Relaxed structures from a DFT study of the ligand transfer F* + BBr3 → Br* + BFBr2, which hands Br to a top Hf atom (originally bonded to 5 F and 3 O) on fluorinated monoclinic HfO2(-111), with 18.3 F per nm²

They can include metastable forms and reference structures, such as a clean host or a free molecule. Learned potentials proposed many of the starting structures, and made any amorphous part.

A slab (1 B, 3 Br, 48 F, 36 Hf and 48 O atoms), relaxed in r2SCAN+rVV10 with the first 48 atoms held:
136
Lattice="11.8704 0 0 -4.9449 11.0328 0 0 0 27.5" pbc="T T F"
F 9.338 1.95 6.002
F 3.736 5.632 6
F -1.868 9.308 6
F 6.496 1.331 6.55
F 0.893 5.012 6.549
F 7.156 8.689 6.55
F 2.478 2.904 6.79
F 8.741 6.584 6.793
F 3.136 10.257 6.793
F -0.059 2.375 6.91
F 6.208 6.051 6.912
F 0.603 9.726 6.913
F 7.902 3.656 7.112
F 2.297 7.333 7.113
F -3.308 11.009 7.113
F 10.588 0.273 7.436
F 4.982 3.952 7.436
F -0.624 7.63 7.437
O 4.238 0.622 7.831
Hf 9.644 2.478 7.787
O -1.368 4.301 7.831
Hf 4.039 6.155 7.787
O 4.898 7.978 7.832
Hf -1.566 9.832 7.786
Hf 6.326 0.195 8.047
Hf 0.721 3.875 8.045
Hf 6.986 7.552 8.046
Hf 3.796 2.488 8.232
Hf -1.809 6.166 8.234
Hf 4.457 9.844 8.233
F 8.348 0.873 8.5
F 2.743 4.551 8.499
F -2.862 8.229 8.502
Hf 0.484 0.349 8.714
Hf 6.749 4.027 8.713
Hf 1.143 7.705 8.713
F 1.806 2.053 8.871
O 5.873 2.157 8.941
F 8.072 5.729 8.873
O 0.267 5.835 8.941
F 2.467 9.407 8.875
O 6.533 9.512 8.942
O -0.677 2.062 9.205
O 5.588 5.74 9.205
O -0.017 9.419 9.206
O 8.494 3.226 9.455
O 2.889 6.904 9.455
O -2.716 10.583 9.456
O 3.81 2.912 10.171
O -1.794 6.592 10.171
O 4.473 10.267 10.174
O 6.604 0.205 10.484
O 0.994 3.879 10.478
O 7.261 7.558 10.479
O 0.211 0.251 10.817
O 6.477 3.926 10.816
O 0.87 7.606 10.815
Hf 5.501 1.973 11.09
Hf -0.102 5.65 11.089
Hf 6.165 9.326 11.091
O 4.211 0.42 11.268
Hf -0.293 2.311 11.299
O -1.396 4.098 11.266
Hf 5.972 5.989 11.296
O 4.871 7.774 11.271
Hf 0.369 9.667 11.299
O 9.63 1.684 11.537
Hf 8.531 3.472 11.51
O 4.024 5.361 11.532
Hf 2.924 7.147 11.513
O -1.577 9.04 11.538
Hf -2.68 10.827 11.515
Hf 8.346 0.126 11.719
Hf 2.737 3.809 11.715
Hf -2.866 7.487 11.715
O 1.76 1.852 11.987
O 8.025 5.53 11.983
O 2.422 9.203 11.988
O 7.245 1.902 12.344
O 1.637 5.58 12.332
O -3.964 9.258 12.332
O 4.43 2.868 12.636
O -1.175 6.538 12.638
O 5.093 10.214 12.647
O -0.259 2.568 13.351
O 5.997 6.223 13.35
O 0.403 9.914 13.351
O 2.651 0.054 13.607
O 8.908 3.727 13.606
O 3.305 7.397 13.608
F 0.17 0.061 13.922
O 2.365 3.624 13.856
F 6.434 3.728 13.939
O -3.239 7.296 13.852
F 0.826 7.404 13.938
O 3.029 10.966 13.851
Hf 1.489 1.762 14.086
Hf 7.752 5.439 14.081
Hf 2.15 9.11 14.089
F 5.484 1.226 14.305
F -0.113 4.897 14.32
F 6.16 8.556 14.305
Hf 4.441 3.285 14.577
Hf -1.164 6.958 14.576
Hf 5.115 10.635 14.583
Hf 7.526 1.905 14.715
Hf 1.914 5.58 14.76
Hf -3.686 9.253 14.762
O 9.608 1.474 14.919
Hf -1.414 3.301 15.039
O 4.001 5.154 14.972
Hf 4.854 6.977 15.038
O -1.594 8.83 14.952
Hf -0.747 10.658 15.037
F 3.242 1.833 15.383
F -2.361 5.499 15.378
F 3.92 9.175 15.375
F 0.324 2.104 15.692
F 6.603 5.8 15.69
F 0.986 9.465 15.688
F 8.327 3.355 15.91
F 2.706 7.067 15.911
F -2.869 10.732 15.913
F 5.763 2.877 16.015
F 0.165 6.548 16.018
F 6.502 10.186 15.98
F 7.309 0.744 16.201
F 8.047 8.087 16.245
F 1.747 4.431 16.251
F 4.527 0.16 16.818
F -1.081 3.835 16.816
F 5.173 7.498 16.822
Br 9.791 0.629 18.306
Br 2.509 9.387 18.703
B 8 0.165 18.815
Br 6.839 1.502 19.474

A slab (1 B, 3 Br, 48 F, 36 Hf and 48 O atoms), relaxed in r2SCAN+rVV10 with the first 48 atoms held:
136
Lattice="11.8704 0 0 -4.9449 11.0328 0 0 0 27.5" pbc="T T F"
F 9.338 1.95 6.002
F 3.736 5.632 6
F -1.868 9.308 6
F 6.496 1.331 6.55
F 0.893 5.012 6.549
F 7.156 8.689 6.55
F 2.478 2.904 6.79
F 8.741 6.584 6.793
F 3.136 10.257 6.793
F -0.059 2.375 6.91
F 6.208 6.051 6.912
F 0.603 9.726 6.913
F 7.902 3.656 7.112
F 2.297 7.333 7.113
F -3.308 11.009 7.113
F 10.588 0.273 7.436
F 4.982 3.952 7.436
F -0.624 7.63 7.437
O 4.238 0.622 7.831
Hf 9.644 2.478 7.787
O -1.368 4.301 7.831
Hf 4.039 6.155 7.787
O 4.898 7.978 7.832
Hf -1.566 9.832 7.786
Hf 6.326 0.195 8.047
Hf 0.721 3.875 8.045
Hf 6.986 7.552 8.046
Hf 3.796 2.488 8.232
Hf -1.809 6.166 8.234
Hf 4.457 9.844 8.233
F 8.348 0.873 8.5
F 2.743 4.551 8.499
F -2.862 8.229 8.502
Hf 0.484 0.349 8.714
Hf 6.749 4.027 8.713
Hf 1.143 7.705 8.713
F 1.806 2.053 8.871
O 5.873 2.157 8.941
F 8.072 5.729 8.873
O 0.267 5.835 8.941
F 2.467 9.407 8.875
O 6.533 9.512 8.942
O -0.677 2.062 9.205
O 5.588 5.74 9.205
O -0.017 9.419 9.206
O 8.494 3.226 9.455
O 2.889 6.904 9.455
O -2.716 10.583 9.456
O 3.811 2.912 10.171
O -1.793 6.592 10.17
O 4.472 10.268 10.174
O 6.603 0.203 10.483
O 0.996 3.879 10.478
O 7.26 7.559 10.478
O 0.211 0.251 10.817
O 6.476 3.926 10.815
O 0.871 7.607 10.815
Hf 5.503 1.972 11.09
Hf -0.101 5.649 11.088
Hf 6.163 9.327 11.091
O 4.212 0.42 11.271
Hf -0.293 2.312 11.298
O -1.396 4.097 11.262
Hf 5.972 5.988 11.295
O 4.871 7.774 11.271
Hf 0.369 9.666 11.3
O 9.631 1.683 11.538
Hf 8.531 3.471 11.512
O 4.025 5.361 11.533
Hf 2.923 7.147 11.513
O -1.578 9.04 11.536
Hf -2.68 10.826 11.513
Hf 8.344 0.129 11.721
Hf 2.737 3.809 11.716
Hf -2.866 7.486 11.712
O 1.763 1.851 11.987
O 8.024 5.531 11.98
O 2.421 9.203 11.99
O 7.246 1.902 12.339
O 1.638 5.58 12.33
O -3.965 9.259 12.332
O 4.432 2.866 12.638
O -1.173 6.538 12.636
O 5.088 10.214 12.647
O -0.256 2.571 13.347
O 5.997 6.222 13.35
O 0.4 9.908 13.354
O 2.649 0.046 13.609
O 8.917 3.739 13.604
O 3.309 7.397 13.608
O -3.237 7.297 13.846
F 0.167 0.063 13.919
O 2.367 3.623 13.857
F 6.439 3.726 13.941
F 0.83 7.403 13.939
O 3.024 10.967 13.86
Hf 1.491 1.761 14.083
Hf 7.756 5.44 14.08
Hf 2.151 9.108 14.09
F 5.489 1.218 14.314
F -0.11 4.897 14.317
F 6.158 8.558 14.301
Hf 4.444 3.284 14.576
Hf -1.162 6.957 14.574
Hf 5.111 10.636 14.581
Hf 7.521 1.898 14.745
Hf 1.914 5.578 14.768
Hf -3.684 9.253 14.751
O 9.608 1.476 14.915
Hf -1.412 3.301 15.035
O 4.003 5.152 14.974
Hf 4.856 6.976 15.034
O -1.593 8.827 14.957
Hf -0.749 10.654 15.041
F 3.245 1.831 15.381
F -2.363 5.508 15.381
F 3.919 9.176 15.378
F 0.321 2.105 15.682
F 6.604 5.796 15.69
F 0.999 9.476 15.696
F 8.336 3.361 15.913
F 2.711 7.065 15.911
F -2.878 10.729 15.913
F 5.774 2.869 16.014
F 0.173 6.542 16.013
F 6.504 10.184 15.976
F 7.338 0.756 16.241
F 8.044 8.083 16.234
F 1.755 4.425 16.257
F 4.512 0.152 16.823
F -1.071 3.852 16.806
F 5.179 7.505 16.818
Br 9.714 0.595 18.267
B 11.509 0.192 18.816
Br 0.919 1.582 18.905
Br 7.016 9.448 19.271

A slab (1 B, 3 Br, 48 F, 36 Hf and 48 O atoms), relaxed in r2SCAN+rVV10 with the first 48 atoms held:
136
Lattice="11.8704 0 0 -4.9449 11.0328 0 0 0 27.5" pbc="T T F"
F 9.338 1.95 6.002
F 3.736 5.632 6
F -1.868 9.308 6
F 6.496 1.331 6.55
F 0.893 5.012 6.549
F 7.156 8.689 6.55
F 2.478 2.904 6.79
F 8.741 6.584 6.793
F 3.136 10.257 6.793
F -0.059 2.375 6.91
F 6.208 6.051 6.912
F 0.603 9.726 6.913
F 7.902 3.656 7.112
F 2.297 7.333 7.113
F -3.308 11.009 7.113
F 10.588 0.273 7.436
F 4.982 3.952 7.436
F -0.624 7.63 7.437
O 4.238 0.622 7.831
Hf 9.644 2.478 7.787
O -1.368 4.301 7.831
Hf 4.039 6.155 7.787
O 4.898 7.978 7.832
Hf -1.566 9.832 7.786
Hf 6.326 0.195 8.047
Hf 0.721 3.875 8.045
Hf 6.986 7.552 8.046
Hf 3.796 2.488 8.232
Hf -1.809 6.166 8.234
Hf 4.457 9.844 8.233
F 8.348 0.873 8.5
F 2.743 4.551 8.499
F -2.862 8.229 8.502
Hf 0.484 0.349 8.714
Hf 6.749 4.027 8.713
Hf 1.143 7.705 8.713
F 1.806 2.053 8.871
O 5.873 2.157 8.941
F 8.072 5.729 8.873
O 0.267 5.835 8.941
F 2.467 9.407 8.875
O 6.533 9.512 8.942
O -0.677 2.062 9.205
O 5.588 5.74 9.205
O -0.017 9.419 9.206
O 8.494 3.226 9.455
O 2.889 6.904 9.455
O -2.716 10.583 9.456
O 3.81 2.91 10.172
O -1.795 6.594 10.172
O 4.472 10.266 10.171
O 6.602 0.206 10.484
O 0.996 3.878 10.477
O 7.263 7.557 10.48
O 0.211 0.252 10.817
O 6.478 3.925 10.817
O 0.867 7.605 10.813
Hf 5.503 1.973 11.088
Hf -0.102 5.65 11.086
Hf 6.167 9.323 11.085
O -1.394 4.095 11.246
O 4.209 0.421 11.268
Hf -0.302 2.313 11.302
Hf 5.974 5.987 11.301
O 4.872 7.772 11.266
Hf 0.365 9.664 11.297
O 9.629 1.681 11.529
Hf 8.536 3.475 11.514
O 4.027 5.36 11.537
Hf 2.924 7.147 11.51
O -1.583 9.04 11.537
Hf -2.683 10.825 11.516
Hf 8.342 0.124 11.713
Hf 2.736 3.812 11.713
Hf -2.868 7.485 11.72
O 1.743 1.858 11.999
O 8.026 5.528 11.986
O 2.417 9.199 11.981
O 7.251 1.904 12.345
O 1.637 5.578 12.326
O -3.968 9.261 12.335
O 4.431 2.864 12.636
O -1.178 6.531 12.641
O 5.09 10.207 12.634
O 0.388 9.9 13.35
O -0.287 2.575 13.377
O 6.016 6.24 13.351
O 2.651 0.061 13.604
O 8.985 3.759 13.591
O 3.308 7.392 13.603
O 2.368 3.627 13.85
O 3.004 10.95 13.839
F 0.164 0.073 13.944
F 6.452 3.733 13.912
O -3.238 7.3 13.86
F 0.826 7.403 13.902
Hf 1.489 1.771 14.084
Hf 7.771 5.434 14.091
Hf 2.141 9.098 14.085
F 5.488 1.208 14.294
F 6.155 8.578 14.31
F -0.111 4.887 14.355
Hf 4.451 3.286 14.57
Hf -1.155 6.961 14.577
Hf 5.092 10.626 14.56
Hf 7.507 1.886 14.714
O 9.588 1.483 14.788
Hf 1.927 5.589 14.752
Hf -3.696 9.257 14.773
O 4.021 5.154 14.946
Hf 4.865 6.977 15.036
O -1.609 8.83 14.972
Hf -0.754 10.653 15.03
Hf -1.424 3.263 15.081
F 3.246 1.841 15.374
F -2.352 5.513 15.385
F 3.903 9.177 15.372
F 0.361 2.235 15.705
F 6.605 5.79 15.689
F 0.99 9.471 15.688
F 8.333 3.414 15.842
F 2.735 7.066 15.904
F -2.9 10.755 15.903
F 5.81 2.85 15.981
F 0.216 6.597 15.993
F 6.427 10.233 16.004
F 7.4 0.743 16.214
F 1.824 4.453 16.254
F 8.001 8.113 16.258
F 4.527 0.177 16.798
F -0.771 4.311 16.81
F 5.195 7.52 16.81
Br 10.08 1.995 17.839
B -1.149 3.937 18.222
Br 9.236 5.111 18.741
Br 0.437 3.982 19.34

A slab (1 Br, 47 F, 36 Hf and 48 O atoms), relaxed in r2SCAN+rVV10 with the first 48 atoms held:
132
Lattice="11.8704 0 0 -4.9449 11.0328 0 0 0 27.5" pbc="T T F"
F 9.338 1.95 6.002
F 3.736 5.632 6
F -1.868 9.308 6
F 6.496 1.331 6.55
F 0.893 5.012 6.549
F 7.156 8.689 6.55
F 2.478 2.904 6.79
F 8.741 6.584 6.793
F 3.136 10.257 6.793
F -0.059 2.375 6.91
F 6.208 6.051 6.912
F 0.603 9.726 6.913
F 7.902 3.656 7.112
F 2.297 7.333 7.113
F -3.308 11.009 7.113
F 10.588 0.273 7.436
F 4.982 3.952 7.436
F -0.624 7.63 7.437
O 4.238 0.622 7.831
Hf 9.644 2.478 7.787
O -1.368 4.301 7.831
Hf 4.039 6.155 7.787
O 4.898 7.978 7.832
Hf -1.566 9.832 7.786
Hf 6.326 0.195 8.047
Hf 0.721 3.875 8.045
Hf 6.986 7.552 8.046
Hf 3.796 2.488 8.232
Hf -1.809 6.166 8.234
Hf 4.457 9.844 8.233
F 8.348 0.873 8.5
F 2.743 4.551 8.499
F -2.862 8.229 8.502
Hf 0.484 0.349 8.714
Hf 6.749 4.027 8.713
Hf 1.143 7.705 8.713
F 1.806 2.053 8.871
O 5.873 2.157 8.941
F 8.072 5.729 8.873
O 0.267 5.835 8.941
F 2.467 9.407 8.875
O 6.533 9.512 8.942
O -0.677 2.062 9.205
O 5.588 5.74 9.205
O -0.017 9.419 9.206
O 8.494 3.226 9.455
O 2.889 6.904 9.455
O -2.716 10.583 9.456
O 4.48 10.29 10.136
O 3.781 2.923 10.186
O -1.795 6.532 10.182
O 6.534 0.215 10.451
O 0.977 3.849 10.505
O 7.297 7.554 10.463
O 0.229 0.237 10.777
O 6.471 3.946 10.82
O 0.865 7.608 10.821
Hf 6.179 9.3 11.041
Hf 5.435 2.012 11.129
Hf -0.07 5.622 11.099
O 4.883 7.771 11.152
O 4.168 0.434 11.348
Hf -0.338 2.232 11.289
Hf 5.974 5.994 11.285
Hf 0.355 9.676 11.336
O 9.562 1.685 11.483
Hf 8.506 3.489 11.543
O -1.349 4.035 11.49
O 4.041 5.384 11.542
Hf 2.934 7.171 11.511
Hf -2.703 10.832 11.524
Hf 8.282 0.125 11.612
O -1.594 9.056 11.571
Hf -2.853 7.464 11.709
Hf 2.752 3.822 11.782
O 8.046 5.545 11.992
O 2.401 9.249 11.954
O 1.734 1.896 12.067
O 7.17 1.921 12.314
O 1.679 5.596 12.33
O -3.997 9.275 12.35
O 5.067 10.173 12.517
O -1.138 6.544 12.602
O 4.418 2.92 12.705
O -0.393 1.325 13.27
O 6.043 6.323 13.334
O 0.504 10.057 13.388
O 3.491 7.628 13.495
O 8.589 3.653 13.639
O -2.497 10.991 13.709
O 8.088 0.068 13.751
O -3.181 7.28 13.838
O 2.23 3.573 13.946
F 0.915 7.46 13.919
Hf 1.368 1.679 14.121
Hf 7.729 5.436 14.116
Hf 2.268 9.183 14.106
F -0.044 4.914 14.278
Hf 5.306 10.902 14.283
F 6.306 3.735 14.426
F 5.428 1.39 14.506
Hf 7.645 1.973 14.548
Hf -1.109 6.811 14.549
F 6.259 8.815 14.46
Hf -3.424 9.193 14.691
Hf 4.259 3.313 14.765
O 3.932 5.284 14.802
O -1.385 8.742 14.835
Hf 1.853 5.572 14.856
Hf 4.872 7.088 14.97
O 9.613 1.567 15.104
Hf -0.623 10.657 15.173
F -4.685 10.932 15.23
F 4.066 9.459 15.291
F 3.103 1.69 15.415
F -2.446 5.546 15.413
F 0.193 2.459 15.718
F 6.599 5.959 15.701
F 2.703 7.281 15.729
F 1.113 9.527 15.73
F 0.272 6.528 16.024
F -2.482 10.418 16.125
F 7.239 1.054 16.175
F 8.334 3.369 16.255
F 8.025 8.241 16.275
F 1.942 4.477 16.4
F 4.947 3.238 16.532
Hf 10.228 2.782 16.642
F 5.068 7.603 16.783
F 4.735 0.21 16.907
F -1.011 4.434 17.292
Br 10.276 1.174 18.474

A molecule (1 B, 2 Br and 1 F atoms), relaxed in r2SCAN+rVV10:
4
pbc="F F F"
F 0.325 0.699 -1.22
B 0.031 0.066 -0.115
Br 1.44 -0.603 0.972
Br -1.797 -0.161 0.362

A slab (1 Br, 47 F, 36 Hf and 48 O atoms), relaxed in r2SCAN+rVV10 with the first 48 atoms held:
132
Lattice="11.8704 0 0 -4.9449 11.0328 0 0 0 30" pbc="T T F"
F 9.338 1.95 6.002
F 3.736 5.632 6
F -1.868 9.308 6
F 6.496 1.331 6.55
F 0.893 5.012 6.549
F 7.156 8.689 6.55
F 2.478 2.904 6.79
F 8.741 6.584 6.793
F 3.136 10.257 6.793
F -0.059 2.375 6.91
F 6.208 6.051 6.912
F 0.603 9.726 6.913
F 7.902 3.656 7.112
F 2.297 7.333 7.113
F -3.308 11.009 7.113
F 10.588 0.273 7.436
F 4.982 3.952 7.436
F -0.624 7.63 7.437
O 4.238 0.622 7.831
Hf 9.644 2.478 7.787
O -1.368 4.301 7.831
Hf 4.039 6.155 7.787
O 4.898 7.978 7.832
Hf -1.566 9.832 7.787
Hf 6.326 0.195 8.047
Hf 0.721 3.875 8.045
Hf 6.986 7.552 8.046
Hf 3.796 2.488 8.232
Hf -1.809 6.166 8.234
Hf 4.457 9.844 8.233
F 8.348 0.873 8.5
F 2.743 4.551 8.499
F -2.862 8.229 8.502
Hf 0.484 0.349 8.714
Hf 6.749 4.027 8.713
Hf 1.143 7.705 8.713
F 1.806 2.053 8.871
O 5.873 2.157 8.941
F 8.072 5.729 8.873
O 0.267 5.835 8.941
F 2.467 9.407 8.875
O 6.533 9.512 8.942
O -0.677 2.062 9.205
O 5.588 5.74 9.205
O -0.017 9.419 9.206
O 8.494 3.226 9.455
O 2.889 6.904 9.455
O -2.716 10.583 9.456
O 3.811 2.915 10.168
O -1.796 6.592 10.173
O 4.472 10.266 10.173
O 6.601 0.203 10.479
O 0.996 3.881 10.476
O 7.263 7.555 10.484
O 0.21 0.248 10.817
O 6.476 3.928 10.816
O 0.871 7.608 10.815
Hf 5.502 1.972 11.087
Hf -0.101 5.65 11.085
Hf 6.165 9.327 11.092
O 4.209 0.418 11.265
Hf -0.297 2.312 11.299
O -1.394 4.097 11.258
Hf 5.976 5.987 11.304
O 4.872 7.775 11.272
Hf 0.367 9.665 11.298
O 9.628 1.683 11.531
Hf 8.532 3.473 11.513
O 4.028 5.363 11.541
Hf 2.925 7.15 11.512
O -1.58 9.036 11.54
Hf -2.681 10.822 11.513
Hf 8.343 0.13 11.714
Hf 2.737 3.812 11.709
Hf -2.869 7.479 11.725
O 1.754 1.854 11.982
O 8.028 5.524 11.997
O 2.421 9.207 11.988
O 7.242 1.903 12.336
O 1.638 5.583 12.331
O -3.966 9.253 12.34
O 4.421 2.858 12.631
O -1.17 6.534 12.64
O 5.093 10.224 12.642
O -0.278 2.552 13.358
O 6.016 6.237 13.357
O 0.399 9.91 13.352
O 2.652 0.053 13.601
O 8.945 3.722 13.594
O 3.311 7.405 13.605
O 2.363 3.628 13.848
F 0.172 0.054 13.942
F 6.421 3.734 13.91
O -3.235 7.286 13.87
F 0.832 7.413 13.926
O 3.027 10.98 13.853
Hf 1.491 1.763 14.072
Hf 7.76 5.415 14.106
Hf 2.153 9.116 14.089
F 5.485 1.219 14.301
F -0.098 4.882 14.343
F 6.156 8.582 14.317
Hf 4.431 3.291 14.565
Hf -1.153 6.968 14.57
Hf 5.103 10.661 14.577
Hf 7.501 1.909 14.735
Hf 1.927 5.592 14.751
Hf -3.691 9.253 14.763
O 9.591 1.501 14.971
O 4.01 5.164 14.95
Hf 4.864 6.988 15.034
O -1.602 8.833 14.963
Hf -0.753 10.66 15.032
Hf -1.416 3.306 15.065
F 3.24 1.833 15.371
F -2.324 5.491 15.371
F 3.916 9.196 15.373
F 0.347 2.143 15.677
F 6.6 5.808 15.698
F 0.997 9.483 15.691
F 8.218 3.474 15.828
F 2.716 7.08 15.902
F -2.895 10.741 15.905
F 5.752 2.867 15.999
F 0.185 6.56 16.006
F 6.424 10.235 16.016
F 7.346 0.776 16.238
F 1.791 4.445 16.248
F 8.011 8.115 16.259
F 4.51 0.162 16.811
F 5.172 7.517 16.817
Br -1.182 3.738 17.532

A slab (1 Br, 47 F, 36 Hf and 48 O atoms), relaxed in r2SCAN+rVV10 with the first 48 atoms held:
132
Lattice="11.8704 0 0 -4.9449 11.0328 0 0 0 30" pbc="T T F"
F 9.338 1.95 6.002
F 3.736 5.632 6
F -1.868 9.308 6
F 6.496 1.331 6.55
F 0.893 5.012 6.549
F 7.156 8.689 6.55
F 2.478 2.904 6.79
F 8.741 6.584 6.793
F 3.136 10.257 6.793
F -0.059 2.375 6.91
F 6.208 6.051 6.912
F 0.603 9.726 6.913
F 7.902 3.656 7.112
F 2.297 7.333 7.113
F -3.308 11.009 7.113
F 10.588 0.273 7.436
F 4.982 3.952 7.436
F -0.624 7.63 7.437
O 4.238 0.622 7.831
Hf 9.644 2.478 7.787
O -1.368 4.301 7.831
Hf 4.039 6.155 7.787
O 4.898 7.978 7.832
Hf -1.566 9.832 7.787
Hf 6.326 0.195 8.047
Hf 0.721 3.875 8.045
Hf 6.986 7.552 8.046
Hf 3.796 2.488 8.232
Hf -1.809 6.166 8.234
Hf 4.457 9.844 8.233
F 8.348 0.873 8.5
F 2.743 4.551 8.499
F -2.862 8.229 8.502
Hf 0.484 0.349 8.714
Hf 6.749 4.027 8.713
Hf 1.143 7.705 8.713
F 1.806 2.053 8.871
O 5.873 2.157 8.941
F 8.072 5.729 8.873
O 0.267 5.835 8.941
F 2.467 9.407 8.875
O 6.533 9.512 8.942
O -0.677 2.062 9.205
O 5.588 5.74 9.205
O -0.017 9.419 9.206
O 8.494 3.226 9.455
O 2.889 6.904 9.455
O -2.716 10.583 9.456
O 3.808 2.923 10.172
O -1.797 6.581 10.172
O 4.477 10.264 10.162
O 6.598 0.219 10.477
O 0.992 3.884 10.495
O 7.272 7.534 10.484
O 0.209 0.25 10.813
O 6.485 3.931 10.819
O 0.866 7.606 10.813
Hf 5.474 1.989 11.111
Hf -0.092 5.653 11.087
Hf 6.178 9.315 11.081
O 4.199 0.421 11.246
O 4.88 7.771 11.249
Hf -0.292 2.313 11.299
O -1.401 4.1 11.304
Hf 5.972 5.98 11.307
Hf 0.366 9.679 11.303
O 9.62 1.688 11.542
Hf 8.531 3.474 11.513
O 4.025 5.371 11.528
Hf 2.926 7.165 11.512
Hf -2.682 10.82 11.512
O -1.57 9.034 11.559
Hf 8.345 0.114 11.675
Hf 2.758 3.811 11.736
Hf -2.869 7.475 11.723
O 1.755 1.848 11.978
O 8.045 5.5 12.04
O 2.398 9.221 11.972
O 1.652 5.598 12.346
O -3.962 9.245 12.321
O 7.228 1.914 12.359
O -1.175 6.545 12.621
O 5.114 10.21 12.608
O 4.432 2.865 12.661
O -0.273 2.555 13.353
O 5.997 6.199 13.353
O 0.441 10.047 13.361
O 2.645 0.04 13.597
O 3.338 7.498 13.566
O 8.827 3.636 13.714
O 3.085 10.971 13.787
F 0.182 0.041 13.907
O 2.331 3.618 13.861
O -3.243 7.291 13.869
F 0.813 7.477 13.864
Hf 1.488 1.741 14.065
Hf 7.717 5.43 14.142
Hf 2.149 9.145 14.109
F 6.372 3.699 14.185
F -0.105 4.903 14.252
F 6.165 8.567 14.302
F 5.488 1.374 14.51
Hf -1.156 6.996 14.539
Hf 5.137 10.64 14.542
Hf 7.616 1.869 14.594
Hf 4.34 3.338 14.679
Hf 1.882 5.617 14.731
Hf -3.672 9.255 14.76
O 3.94 5.259 14.863
O -1.586 8.862 14.918
O 9.66 1.472 14.956
Hf 4.822 7.042 15.036
Hf -1.339 3.309 15.069
Hf -0.744 10.7 15.058
F -2.293 5.504 15.317
F 3.172 1.781 15.369
F 3.921 9.235 15.387
F 0.336 2.068 15.691
F 6.577 5.988 15.705
F 0.947 9.445 15.691
F 2.629 7.187 15.819
F -2.89 10.724 15.917
F 0.198 6.548 15.952
F 6.46 10.206 15.988
F 7.318 0.667 16.069
F 1.827 4.46 16.228
F 8.068 8.125 16.269
F 5.102 3.209 16.418
Br 8.124 3.47 16.659
F -0.793 3.99 16.745
F 4.481 0.119 16.862
F 5.016 7.494 16.858

A slab (1 Br, 47 F, 36 Hf and 48 O atoms), relaxed in r2SCAN+rVV10 with the first 48 atoms held:
132
Lattice="11.8704 0 0 -4.9449 11.0328 0 0 0 30" pbc="T T F"
F 9.338 1.95 6.002
F 3.736 5.632 6
F -1.868 9.308 6
F 6.496 1.331 6.55
F 0.893 5.012 6.549
F 7.156 8.689 6.55
F 2.478 2.904 6.79
F 8.741 6.584 6.793
F 3.136 10.257 6.793
F -0.059 2.375 6.91
F 6.208 6.051 6.912
F 0.603 9.726 6.913
F 7.902 3.656 7.112
F 2.297 7.333 7.113
F -3.308 11.009 7.113
F 10.588 0.273 7.436
F 4.982 3.952 7.436
F -0.624 7.63 7.437
O 4.238 0.622 7.831
Hf 9.644 2.478 7.787
O -1.368 4.301 7.831
Hf 4.039 6.155 7.787
O 4.898 7.978 7.832
Hf -1.566 9.832 7.787
Hf 6.326 0.195 8.047
Hf 0.721 3.875 8.045
Hf 6.986 7.552 8.046
Hf 3.796 2.488 8.232
Hf -1.809 6.166 8.234
Hf 4.457 9.844 8.233
F 8.348 0.873 8.5
F 2.743 4.551 8.499
F -2.862 8.229 8.502
Hf 0.484 0.349 8.714
Hf 6.749 4.027 8.713
Hf 1.143 7.705 8.713
F 1.806 2.053 8.871
O 5.873 2.157 8.941
F 8.072 5.729 8.873
O 0.267 5.835 8.941
F 2.467 9.407 8.875
O 6.533 9.512 8.942
O -0.677 2.062 9.205
O 5.588 5.74 9.205
O -0.017 9.419 9.206
O 8.494 3.226 9.455
O 2.889 6.904 9.455
O -2.716 10.583 9.456
O 3.799 2.939 10.191
O -1.803 6.584 10.157
O 4.481 10.275 10.162
O 6.594 0.238 10.486
O 0.979 3.826 10.464
O 7.281 7.534 10.468
O 0.226 0.263 10.819
O 6.486 3.926 10.817
O 0.857 7.623 10.801
Hf 5.468 2.002 11.128
Hf -0.075 5.642 11.065
Hf 6.172 9.306 11.078
O 4.897 7.756 11.225
O 4.197 0.439 11.251
Hf -0.279 2.306 11.292
O -1.393 4.091 11.317
Hf 5.976 5.975 11.296
Hf 0.373 9.679 11.294
Hf 8.541 3.468 11.501
O 4.054 5.356 11.546
Hf 2.922 7.145 11.519
O -1.573 9.045 11.548
Hf -2.678 10.824 11.513
O 9.63 1.686 11.552
Hf 8.342 0.112 11.682
Hf -2.859 7.48 11.699
Hf 2.741 3.826 11.762
O 2.397 9.223 11.949
O 8.049 5.499 12.033
O 1.763 1.864 12.062
O 1.675 5.575 12.157
O -3.966 9.236 12.315
O 7.237 1.932 12.367
O -1.174 6.554 12.578
O 5.098 10.19 12.606
O 4.398 2.893 12.719
O 0.438 10.021 13.347
O -0.245 2.575 13.375
O 5.995 6.132 13.368
O 3.462 7.595 13.533
O 2.67 0 13.588
O 8.879 3.651 13.725
F 0.839 7.488 13.839
O 3.061 10.968 13.8
F 0.16 0.013 13.883
O -3.205 7.284 13.867
Hf 1.505 1.647 14.144
Hf 7.763 5.447 14.127
Hf 2.161 9.096 14.085
O 2.242 3.583 14.16
F 0.004 5.016 14.162
F 6.448 3.674 14.258
F 6.164 8.534 14.307
F 5.537 1.331 14.477
Hf -1.074 7.011 14.482
Hf 5.107 10.586 14.544
Hf 7.66 1.862 14.613
Hf 4.383 3.306 14.729
Hf -3.683 9.23 14.76
O 9.695 1.461 14.861
Hf -1.266 3.302 14.962
O 3.875 5.185 15.005
Hf 4.785 6.95 14.975
O -1.589 8.854 14.954
Hf -0.706 10.668 15.033
F -2.171 5.479 15.284
F 3.259 1.703 15.381
F 3.852 9.246 15.439
Hf 1.745 5.218 15.51
F 0.248 1.912 15.718
F 6.633 5.924 15.705
F 0.989 9.457 15.688
F 2.551 7.061 15.805
F -2.989 10.794 15.853
F 6.429 10.181 15.989
F 7.341 0.74 16.127
F 0.166 6.597 16.065
F -0.016 4.17 16.336
F 8.06 8.125 16.282
F 5.281 3.087 16.404
Br 8.501 3.397 16.775
F 4.99 7.457 16.789
F 4.43 0.005 16.874
F 2.396 4.313 17.013
